Relaxed structures: P-3m1 SnS2(0001) on P-31m SrSb2O6(11-20)

9 cells of SnS2(0001) on 2 of SrSb2O6(11-20), with [2-1-10] along [1-101]; the film is strained by −2.7% and −3.8% in the plane and +3.4% along its normal. The learned potential PET-MAD placed the film on the substrate, for up to three pairs of terminations. DFT then relaxed up to 6 Å on each side of the interface, with the rest of the substrate held and the rest of the film rigid, and the same atoms of each slab alone.

The interface (84 O, 72 S, 28 Sb, 36 Sn and 14 Sr atoms), relaxed in r2SCAN+rVV10:
234
Lattice="5.3474 9.1558 0 -5.3474 9.1558 0 0 0 56" pbc="T T F"
O -3.76 7.448 7.207
O 1.588 7.448 7.207
O -3.759 10.859 7.21
O 1.588 10.859 7.21
O 1.15 4.577 7.791
O 1.15 13.732 7.791
Sr -5.229 9.154 8.223
Sr 0.118 9.154 8.223
Sb -3.043 6.115 8.272
Sb 2.304 6.115 8.272
Sb -3.044 12.194 8.274
Sb 2.303 12.194 8.274
O -1.768 4.576 8.538
O -1.768 13.732 8.538
O -1.649 7.312 9.199
O 3.698 7.312 9.199
O -1.65 10.996 9.2
O 3.697 10.996 9.2
O 1.461 2.849 10.034
O 1.457 6.308 10.029
O 1.461 12.005 10.034
O 1.457 15.464 10.029
O -3.776 9.155 10.241
O 1.571 9.155 10.241
Sr -0.131 4.577 10.795
Sr -0.131 13.733 10.795
Sb -2.668 7.623 10.895
Sb 2.68 7.623 10.895
Sb -2.666 10.686 10.897
Sb 2.681 10.686 10.897
O -1.534 9.153 11.499
O 3.814 9.153 11.499
O -1.559 2.849 11.897
O -1.562 6.303 11.896
O -1.559 12.005 11.897
O -1.562 15.459 11.896
O -3.781 7.43 12.55
O 1.566 7.43 12.55
O -3.781 10.881 12.55
O 1.566 10.881 12.55
O 1.566 4.578 12.896
O 1.566 13.734 12.896
Sr 0 0 13.546
Sb -2.674 6.104 13.546
Sb 2.674 6.104 13.546
Sr 0 9.156 13.546
Sb -2.674 12.208 13.546
Sb 2.674 12.208 13.546
O -1.566 4.578 14.197
O -1.566 13.734 14.197
O -1.566 7.43 14.543
O 3.781 7.43 14.543
O -1.566 10.881 14.543
O 3.781 10.881 14.543
O 1.566 2.852 15.193
O 1.566 6.303 15.193
O 1.566 12.008 15.193
O 1.566 15.459 15.193
O -3.781 9.156 15.539
O 1.566 9.156 15.539
Sr 0 4.578 16.19
Sb -2.674 7.63 16.19
Sb 2.674 7.63 16.19
Sb -2.674 10.682 16.19
Sb 2.674 10.682 16.19
Sr 0 13.734 16.19
O -1.566 9.156 16.84
O 3.781 9.156 16.84
O -1.566 2.852 17.186
O -1.566 6.303 17.186
O -1.566 12.008 17.186
O -1.566 15.459 17.186
O -3.781 7.43 17.836
O 1.566 7.43 17.836
O -3.781 10.881 17.836
O 1.566 10.881 17.836
O 1.566 4.578 18.182
O 1.566 13.734 18.182
Sr 0 0 18.833
Sb -2.674 6.104 18.833
Sb 2.674 6.104 18.833
Sr 0 9.156 18.833
Sb -2.674 12.208 18.833
Sb 2.674 12.208 18.833
O -1.566 4.578 19.483
O -1.566 13.734 19.483
O -1.64 7.5 19.804
O 3.706 7.499 19.805
O -1.64 10.812 19.804
O 3.707 10.814 19.806
O 1.547 2.859 20.473
O 1.546 6.304 20.48
O 1.547 12.011 20.481
O 1.547 15.454 20.473
O -3.887 9.158 20.939
O 1.462 9.158 20.948
Sb -2.719 7.63 21.47
Sb 2.634 7.632 21.477
Sb -2.718 10.685 21.47
Sb 2.634 10.684 21.479
Sr 0.144 4.582 21.62
Sr 0.145 13.734 21.622
O 3.738 9.158 22.136
O -1.63 9.157 22.151
O -1.488 2.861 22.305
O -1.485 6.314 22.311
O -1.483 12.001 22.311
O -1.489 15.455 22.303
O -3.734 7.262 23.155
O 1.648 7.298 23.193
O 1.65 11.02 23.195
O -3.735 11.056 23.154
O 1.768 4.6 23.884
O 1.769 13.721 23.887
Sb -2.317 6.111 24.072
Sb 3.068 6.12 24.084
Sr -0.068 9.16 24.109
Sr 5.326 9.164 24.075
Sb -2.319 12.21 24.069
Sb 3.069 12.201 24.085
O -1.117 4.596 24.498
O -1.118 13.725 24.496
O -1.615 7.484 25.087
O 3.857 7.464 25.074
O -1.62 10.838 25.09
O 3.864 10.863 25.078
S 1.046 3.064 27.449
S 1.011 9.18 27.423
S 2.782 6.045 27.49
S -0.736 6.066 27.526
S 4.638 9.145 27.46
S -2.554 9.154 27.486
S -0.732 12.243 27.509
S 2.779 12.257 27.499
S 1.045 15.266 27.506
Sn -0.742 2.035 28.923
Sn 2.81 8.13 28.896
Sn -2.535 5.098 29.046
Sn 1.024 5.079 29.037
Sn -4.304 8.147 29.019
Sn -0.76 8.131 28.957
Sn -2.535 11.191 28.966
Sn 1.019 11.213 29.005
Sn -0.743 14.235 29.02
S 2.822 10.155 30.421
S -0.752 4.024 30.507
S -2.52 7.138 30.527
S 1.049 7.168 30.466
S -4.329 10.202 30.487
S -0.751 10.162 30.475
S -2.536 13.209 30.513
S 1.033 13.234 30.546
S -0.781 16.291 30.47
S 1.031 3.062 33.585
S -0.751 6.114 33.585
S 2.814 6.114 33.585
S -2.534 9.166 33.585
S 1.031 9.166 33.585
S 4.596 9.166 33.585
S -0.751 12.218 33.585
S 2.814 12.218 33.585
S 1.031 15.27 33.585
Sn -0.753 2.05 35.096
Sn -2.535 5.102 35.096
Sn 1.03 5.102 35.096
Sn -4.317 8.153 35.096
Sn -0.753 8.153 35.096
Sn 2.812 8.153 35.096
Sn -2.535 11.205 35.096
Sn 1.03 11.206 35.096
Sn -0.753 14.257 35.096
S -0.754 4.085 36.603
S -2.536 7.137 36.603
S 1.029 7.137 36.603
S -4.319 10.189 36.603
S -0.754 10.189 36.603
S 2.811 10.189 36.603
S -2.536 13.241 36.603
S 1.029 13.241 36.603
S -0.754 16.293 36.603
S 1.031 3.062 39.715
S -0.751 6.114 39.715
S 2.814 6.114 39.715
S -2.534 9.166 39.715
S 1.031 9.166 39.715
S 4.596 9.166 39.715
S -0.751 12.218 39.715
S 2.814 12.218 39.715
S 1.031 15.27 39.715
Sn -0.753 2.05 41.226
Sn -2.535 5.102 41.226
Sn 1.03 5.102 41.226
Sn -4.317 8.153 41.226
Sn -0.753 8.153 41.226
Sn 2.812 8.153 41.226
Sn -2.535 11.205 41.226
Sn 1.03 11.206 41.226
Sn -0.753 14.257 41.226
S -0.754 4.085 42.733
S -2.536 7.137 42.733
S 1.029 7.137 42.733
S -4.319 10.189 42.733
S -0.754 10.189 42.733
S 2.811 10.189 42.733
S -2.536 13.241 42.733
S 1.029 13.241 42.733
S -0.754 16.293 42.733
S 1.037 3.076 45.804
S -0.746 6.128 45.804
S 2.819 6.128 45.804
S -2.528 9.18 45.804
S 1.037 9.18 45.804
S 4.602 9.18 45.804
S -0.746 12.232 45.804
S 2.819 12.232 45.804
S 1.037 15.284 45.804
Sn -0.746 2.064 47.312
Sn -2.528 5.116 47.312
Sn 1.037 5.116 47.312
Sn -4.311 8.168 47.312
Sn -0.746 8.168 47.312
Sn 2.819 8.168 47.312
Sn -2.528 11.219 47.312
Sn 1.037 11.219 47.312
Sn -0.746 14.271 47.312
S -0.747 4.1 48.819
S -2.53 7.152 48.819
S 1.035 7.152 48.819
S -4.312 10.204 48.819
S -0.747 10.204 48.819
S 2.818 10.204 48.819
S -2.53 13.255 48.819
S 1.035 13.255 48.819
S -0.747 16.308 48.819

The strained slab of P-3m1 SnS2(0001) alone (72 S and 36 Sn atoms), relaxed in r2SCAN+rVV10:
108
Lattice="5.3474 9.1558 0 -5.3474 9.1558 0 0 0 34.56" pbc="T T F"
S 1.043 3.088 6.622
S -0.739 6.14 6.622
S 2.826 6.14 6.622
S -2.521 9.192 6.622
S 1.043 9.192 6.622
S 4.608 9.192 6.622
S -0.739 12.244 6.622
S 2.826 12.244 6.622
S 1.043 15.295 6.622
Sn -0.739 2.074 8.129
Sn -2.522 5.126 8.129
Sn 1.043 5.126 8.129
Sn -4.304 8.178 8.129
Sn -0.739 8.178 8.129
Sn 2.826 8.178 8.129
Sn -2.522 11.23 8.129
Sn 1.043 11.23 8.129
Sn -0.739 14.282 8.129
S -0.742 4.111 9.636
S -2.525 7.163 9.636
S 1.04 7.163 9.636
S -4.307 10.215 9.636
S -0.742 10.215 9.636
S 2.822 10.215 9.636
S -2.525 13.267 9.636
S 1.04 13.267 9.636
S -0.742 16.319 9.636
S 1.035 3.098 12.704
S -0.748 6.149 12.704
S 2.817 6.149 12.704
S -2.53 9.201 12.704
S 1.035 9.201 12.704
S 4.6 9.201 12.704
S -0.748 12.253 12.704
S 2.817 12.253 12.704
S 1.035 15.305 12.704
Sn -0.749 2.085 14.215
Sn -2.531 5.137 14.215
Sn 1.034 5.137 14.215
Sn -4.314 8.189 14.215
Sn -0.749 8.189 14.215
Sn 2.816 8.189 14.215
Sn -2.531 11.241 14.215
Sn 1.034 11.241 14.215
Sn -0.749 14.293 14.215
S -0.75 4.121 15.723
S -2.533 7.173 15.723
S 1.032 7.173 15.723
S -4.315 10.225 15.723
S -0.75 10.225 15.723
S 2.815 10.224 15.723
S -2.533 13.276 15.723
S 1.032 13.276 15.723
S -0.75 16.328 15.723
S 1.035 3.098 18.834
S -0.748 6.149 18.834
S 2.817 6.149 18.834
S -2.53 9.201 18.834
S 1.035 9.201 18.834
S 4.6 9.201 18.834
S -0.748 12.253 18.834
S 2.817 12.253 18.834
S 1.035 15.305 18.834
Sn -0.749 2.085 20.346
Sn -2.531 5.137 20.346
Sn 1.034 5.137 20.346
Sn -4.314 8.189 20.346
Sn -0.749 8.189 20.346
Sn 2.816 8.189 20.346
Sn -2.531 11.241 20.346
Sn 1.034 11.241 20.346
Sn -0.749 14.293 20.346
S -0.75 4.121 21.853
S -2.533 7.173 21.853
S 1.032 7.173 21.853
S -4.315 10.225 21.853
S -0.75 10.225 21.853
S 2.815 10.224 21.853
S -2.533 13.276 21.853
S 1.032 13.276 21.853
S -0.75 16.328 21.853
S 1.04 3.111 24.924
S -0.742 6.163 24.924
S 2.823 6.163 24.924
S -2.525 9.215 24.924
S 1.04 9.215 24.924
S 4.605 9.215 24.924
S -0.742 12.267 24.924
S 2.823 12.267 24.924
S 1.04 15.319 24.924
Sn -0.742 2.099 26.431
Sn -2.524 5.151 26.431
Sn 1.041 5.151 26.431
Sn -4.307 8.203 26.431
Sn -0.742 8.203 26.431
Sn 2.823 8.203 26.431
Sn -2.524 11.255 26.431
Sn 1.041 11.255 26.431
Sn -0.742 14.307 26.431
S -0.744 4.135 27.938
S -2.526 7.187 27.938
S 1.039 7.187 27.938
S -4.309 10.239 27.938
S -0.744 10.239 27.938
S 2.821 10.239 27.938
S -2.526 13.291 27.938
S 1.039 13.291 27.938
S -0.744 16.343 27.938
